Relaxed surfaces of WSiO5 (P4/n)

Miller indices refer to the conventional cell with roughly a = 6.3 Å, c = 4.2 Å. A slab's termination, or an adsorbate's site, needn't be the most stable one. Unless it was free, the lattice is the bulk crystal's, which may come from another functional.

A (001) slab (30 O, 6 Si and 6 W atoms), relaxed in r2SCAN+rVV10+U:
42
Lattice="6.3126 0 0 0 6.3126 0 0 0 28.8168" pbc="T T F"
O 1.578 1.578 7.201
W 1.578 1.578 8.88
O 6.034 1.357 9.249
O 3.435 1.799 9.249
O 1.357 3.435 9.249
O 1.799 6.034 9.249
Si 4.734 1.578 10.161
Si 1.578 4.734 10.161
O 4.532 0.243 11.085
O 4.936 2.913 11.085
O 2.913 4.532 11.085
O 0.243 4.936 11.085
O 1.578 1.578 11.426
W 4.734 4.734 11.531
W 1.578 1.578 13.143
O 4.734 4.734 13.254
O 6.039 1.361 13.477
O 3.43 1.796 13.477
O 1.361 3.43 13.477
O 1.796 6.039 13.477
Si 4.734 1.578 14.408
Si 1.578 4.734 14.408
O 4.517 0.274 15.34
O 4.952 2.882 15.34
O 2.882 4.517 15.34
O 0.274 4.952 15.34
O 1.578 1.578 15.563
W 4.734 4.734 15.674
W 1.578 1.578 17.285
O 4.734 4.734 17.391
O 6.07 1.376 17.732
O 3.399 1.78 17.732
O 1.376 3.399 17.732
O 1.78 6.07 17.732
Si 4.734 1.578 18.656
Si 1.578 4.734 18.656
O 4.514 0.279 19.568
O 4.955 2.877 19.568
O 2.877 4.514 19.568
O 0.279 4.955 19.568
W 4.734 4.734 19.937
O 4.734 4.734 21.615

A (001) slab (50 O, 10 Si and 10 W atoms), relaxed in r2SCAN+rVV10+U with the first 26 atoms held:
70
Lattice="6.3126 0 0 0 6.3126 0 0 0 36.971" pbc="T T F"
O 4.483 0.269 15.324
O 4.986 2.887 15.324
O 2.887 4.483 15.324
O 0.269 4.986 15.324
O 1.578 1.578 15.524
W 4.734 4.734 15.632
W 1.578 1.578 17.261
O 4.734 4.734 17.37
O 6.043 1.327 17.57
O 3.426 1.829 17.57
O 1.327 3.426 17.57
O 1.829 6.043 17.57
Si 4.734 1.578 18.485
Si 1.578 4.734 18.485
O 4.483 0.269 19.401
O 4.986 2.887 19.401
O 2.887 4.483 19.401
O 0.269 4.986 19.401
O 1.578 1.578 19.601
W 4.734 4.734 19.71
W 1.578 1.578 21.339
O 4.734 4.734 21.447
O 6.043 1.327 21.647
O 3.426 1.829 21.647
O 1.327 3.426 21.647
O 1.829 6.043 21.647
O 1.578 1.578 7.229
W 1.578 1.578 8.908
O 6.033 1.352 9.272
O 3.436 1.804 9.272
O 1.352 3.436 9.272
O 1.804 6.033 9.272
Si 4.734 1.578 10.182
Si 1.578 4.734 10.182
O 4.528 0.241 11.104
O 4.941 2.915 11.104
O 2.915 4.528 11.104
O 0.241 4.941 11.104
O 1.578 1.578 11.444
W 4.734 4.734 11.55
W 1.578 1.578 13.165
O 4.734 4.734 13.277
O 6.035 1.333 13.476
O 3.433 1.823 13.476
O 1.333 3.433 13.476
O 1.823 6.035 13.476
Si 4.734 1.578 14.403
Si 1.578 4.734 14.403
Si 4.734 1.578 22.568
Si 1.578 4.734 22.568
O 4.489 0.277 23.495
O 4.98 2.879 23.495
O 2.879 4.489 23.495
O 0.277 4.98 23.495
O 1.578 1.578 23.694
W 4.734 4.734 23.806
W 1.578 1.578 25.421
O 4.734 4.734 25.527
O 6.071 1.372 25.867
O 3.397 1.785 25.867
O 1.372 3.397 25.867
O 1.785 6.071 25.867
Si 4.734 1.578 26.789
Si 1.578 4.734 26.789
O 4.508 0.279 27.699
O 4.96 2.877 27.699
O 2.877 4.508 27.699
O 0.279 4.96 27.699
W 4.734 4.734 28.063
O 4.734 4.734 29.742
